Relaxed point defects in Zr3SiO8 (I-42m)

Each is one defect in a periodic cell, named by the atoms that it adds and removes. Nearby atoms may have rearranged, and its site needn't be the most stable one. Unless it was free, the lattice is the bulk crystal's, which may come from another functional.

One interstitial Al atom (AlO64Si8Zr24, net moment 3 μB), relaxed in r2SCAN with the lattice free:
97
Lattice="-9.9745 0.0624 -0.2014 -9.9123 -9.9165 0.0069 -19.737 -0.0955 10.1567" pbc="T T T"
Si -12.449 -7.384 -0.057
Si -7.483 -2.431 -0.062
Zr -9.959 -9.896 0.009
O -11.577 -3.294 0.413
O -3.431 -1.529 0.699
O -16.479 -8.312 0.752
O -13.458 -6.364 0.806
O -8.49 -6.382 0.81
O -8.483 -1.432 0.825
O -11.525 -8.346 0.95
O -6.497 -3.369 0.917
O -19.08 -8.873 1.479
O -15.909 -5.704 1.472
O -14.044 -8.935 1.613
O -10.934 -5.79 1.556
O -9.072 -3.944 1.554
O -13.849 -3.751 1.611
O -11.128 -1.027 1.621
O -5.937 -0.835 1.608
Al -12.411 -2.461 1.818
Zr -19.933 -7.229 2.29
Zr -17.563 -4.866 2.298
Zr -17.53 -9.8 2.434
Zr -22.447 -9.572 2.407
Zr -15 -7.268 2.435
Zr -15.213 -2.337 2.404
Zr -12.624 -5.215 2.621
Zr -9.658 -2.254 2.616
O -11.522 -3.356 3.123
O -13.302 -1.577 3.114
O -18.239 -6.553 3.241
O -23.196 -6.872 3.294
O -17.922 -1.591 3.3
O -21.158 -8.448 3.434
O -16.344 -3.626 3.425
O -16.32 -8.473 3.483
O -20.825 -5.952 4.025
O -18.841 -3.965 4.021
O -23.568 -9.16 4.231
O -15.632 -1.219 4.226
O -18.672 -9.072 4.279
O -15.722 -6.117 4.277
O -13.685 -4.205 4.3
O -10.671 -1.193 4.295
Zr -27.251 -7.455 4.853
Si -19.789 -5 4.915
Zr -22.276 -2.512 4.855
Zr -22.23 -7.565 5.047
Si -24.744 -5.047 4.965
Zr -17.229 -2.554 5.044
Si -19.743 -0.044 4.96
Si -14.745 -0.129 5.086
O -20.821 -3.971 5.707
O -18.787 -5.993 5.797
O -25.692 -9.008 5.864
O -23.757 -6.034 5.883
O -18.756 -1.03 5.881
O -20.732 -9.028 5.987
O -15.765 -4.058 5.985
O -13.751 -1.124 5.97
O -23.215 -3.448 6.542
O -21.339 -1.57 6.525
O -28.176 -8.379 6.594
O -26.326 -6.531 6.602
O -21.282 -6.548 6.67
O -18.246 -3.504 6.665
O -23.18 -8.445 6.757
O -16.347 -1.607 6.752
Zr -32.185 -9.918 7.478
Zr -29.769 -7.452 7.48
Zr -22.315 -4.991 7.494
Zr -27.268 -4.934 7.466
Zr -24.799 -2.521 7.475
Zr -19.809 -2.474 7.494
Zr -27.243 -9.902 7.58
Zr -24.802 -7.476 7.576
O -30.614 -9.018 8.431
O -28.779 -5.926 8.377
O -25.692 -4.104 8.431
O -20.695 -4.103 8.396
O -23.777 -1.02 8.417
O -25.615 -9.093 8.529
O -23.742 -6.02 8.531
O -18.772 -1.056 8.521
O -21.248 -1.51 9.036
O -23.305 -3.566 9.068
O -33.151 -8.511 9.241
O -28.151 -8.507 9.24
O -31.168 -6.523 9.205
O -28.181 -3.541 9.201
O -26.191 -1.562 9.233
O -26.176 -6.548 9.269
Si -22.286 -2.514 9.753
Zr -29.761 -4.944 10.011
Zr -34.687 -9.935 10.059
Si -27.203 -7.507 10.147
Zr -24.731 -5.024 10.156
